Relaxed surfaces of Al10Sc2CoGa2 (P4/mmm)

Miller indices refer to the conventional cell with roughly a = 4.1 Å, c = 14.8 Å. A slab's termination, or an adsorbate's site, needn't be the most stable one. Unless it was free, the lattice is the bulk crystal's, which may come from another functional.

A (001) slab (10 Al, 1 Co, 2 Ga and 2 Sc atoms), relaxed in PBEsol with the first 6 atoms held:
15
Lattice="4.048 0 0 0 4.048 0 0 0 27.6266" pbc="T T F"
Al 2.024 0 11.462
Al 0 2.024 11.462
Sc 0 0 13.563
Ga 2.024 2.024 13.583
Al 2.024 0 15.576
Al 0 2.024 15.576
Al 2.024 0 7.382
Al 0 2.024 7.382
Al 0 0 9.414
Al 2.024 2.024 9.423
Co 0 0 16.847
Al 2.024 0 18.166
Al 0 2.024 18.166
Ga 2.024 2.024 20.072
Sc 0 0 20.171

A (114) slab (50 Al, 5 Co, 10 Ga and 10 Sc atoms), relaxed in PBEsol:
75
Lattice="5.7248 0 0 0 18.7331 0 0 0 24.6467" pbc="T T F"
Al 1.396 5.855 7.259
Al 4.328 5.855 7.259
Ga 2.862 8.425 7.389
Sc 0 8.386 7.534
Al 1.422 10.93 7.604
Al 4.303 10.93 7.604
Al 2.862 13.408 7.762
Al 1.431 2.219 7.896
Al 4.294 2.219 7.896
Co 2.862 4.16 7.881
Al 0 13.361 7.865
Al 1.423 15.836 7.921
Al 4.302 15.836 7.921
Ga 2.862 18.493 7.898
Sc 0 18.418 8.062
Al 1.411 4.198 9.655
Al 4.314 4.198 9.655
Sc 2.862 6.686 9.743
Ga 0 6.685 9.76
Al 1.465 9.239 9.896
Al 4.259 9.239 9.896
Co 0 2.318 10.04
Al 0 11.679 10.08
Al 2.862 11.701 10.058
Al 1.418 14.177 10.189
Al 4.307 14.177 10.189
Al 1.472 0.467 10.328
Al 4.253 0.467 10.328
Ga 0 16.741 10.349
Sc 2.862 16.71 10.37
Al 1.417 2.487 11.956
Al 4.308 2.487 11.956
Sc 0 4.971 12.02
Ga 2.862 4.965 12.013
Al 1.449 7.527 12.192
Al 4.276 7.527 12.192
Co 2.862 0.619 12.323
Al 0 9.986 12.323
Al 2.862 9.986 12.323
Al 1.449 12.445 12.455
Al 4.276 12.445 12.455
Sc 0 15 12.627
Ga 2.862 15.007 12.633
Al 1.417 17.484 12.691
Al 4.308 17.484 12.691
Al 1.472 0.772 14.318
Al 4.253 0.772 14.318
Ga 0 3.231 14.298
Sc 2.862 3.261 14.276
Al 1.418 5.794 14.458
Al 4.307 5.794 14.458
Al 0 8.293 14.567
Al 2.862 8.27 14.589
Co 0 17.653 14.607
Al 1.465 10.733 14.751
Al 4.259 10.733 14.751
Ga 0 13.287 14.886
Sc 2.862 13.286 14.903
Al 1.411 15.773 14.992
Al 4.314 15.773 14.992
Sc 0 1.553 16.585
Ga 2.862 1.479 16.748
Al 1.423 4.135 16.726
Al 4.302 4.135 16.726
Al 0 6.611 16.782
Co 2.862 15.812 16.766
Al 1.431 17.752 16.751
Al 4.294 17.752 16.751
Al 2.862 6.563 16.885
Al 1.422 9.041 17.042
Al 4.303 9.041 17.042
Sc 0 11.586 17.113
Ga 2.862 11.546 17.258
Al 1.396 14.116 17.388
Al 4.328 14.116 17.388

A (113) slab (50 Al, 5 Co, 10 Ga and 10 Sc atoms), relaxed in PBEsol with the first 26 atoms held:
75
Lattice="5.7248 0 0 2.8624 17.1341 0 0 0 26.6945" pbc="T T F"
Al 2.862 12.83 11.165
Al 5.725 12.83 11.165
Al 4.294 10.377 11.398
Al 7.156 10.377 11.398
Sc 2.862 7.842 11.584
Ga 5.725 7.825 11.574
Al 1.431 5.383 11.814
Al 4.294 5.383 11.814
Co 5.725 3.546 12.404
Al 1.431 1.71 12.994
Al 4.294 1.71 12.994
Ga 2.862 16.401 13.233
Sc 5.725 16.384 13.224
Al 4.294 13.849 13.409
Al 7.156 13.849 13.409
Al 2.862 11.396 13.642
Al 5.725 11.396 13.642
Al 4.294 8.942 13.875
Al 7.156 8.942 13.875
Ga 2.862 6.391 14.051
Sc 5.725 6.408 14.061
Al 1.431 3.948 14.291
Al 4.294 3.948 14.291
Co 2.862 2.112 14.881
Al 1.431 0.275 15.471
Al 4.294 0.275 15.471
Co 5.725 6.34 7.553
Al 1.403 4.488 7.963
Al 4.321 4.488 7.963
Ga 5.725 2.068 8.092
Sc 2.862 2.018 8.3
Al 4.297 16.608 8.468
Al 7.153 16.608 8.468
Al 2.862 14.184 8.64
Al 5.725 14.168 8.741
Al 4.303 11.738 8.867
Al 7.146 11.738 8.867
Ga 2.862 9.279 8.985
Sc 5.725 9.22 9.114
Al 1.439 6.796 9.28
Al 4.286 6.796 9.28
Co 2.862 4.985 9.909
Al 1.404 3.148 10.47
Al 4.321 3.148 10.47
Ga 2.862 0.707 10.768
Sc 5.725 0.682 10.791
Al 4.298 15.278 10.92
Al 7.152 15.278 10.92
Sc 2.862 14.964 15.69
Ga 5.725 15.002 15.721
Al 4.256 12.444 15.914
Al 7.193 12.444 15.914
Al 2.862 9.994 16.121
Al 5.725 10.037 16.113
Al 1.424 7.549 16.343
Al 4.301 7.549 16.343
Sc 2.862 4.994 16.507
Ga 5.725 4.978 16.493
Al 1.448 2.514 16.802
Al 4.277 2.514 16.802
Co 5.725 0.637 17.454
Sc 5.725 13.557 18.117
Al 4.339 15.995 18.067
Al 7.11 15.995 18.067
Ga 2.862 13.578 18.338
Al 5.725 8.682 18.515
Al 4.299 11.092 18.458
Al 7.151 11.092 18.458
Al 2.862 8.666 18.637
Al 1.429 6.274 18.804
Al 4.296 6.274 18.804
Sc 5.725 3.764 18.966
Ga 2.862 3.657 19.215
Al 1.463 1.342 19.28
Al 4.262 1.342 19.28
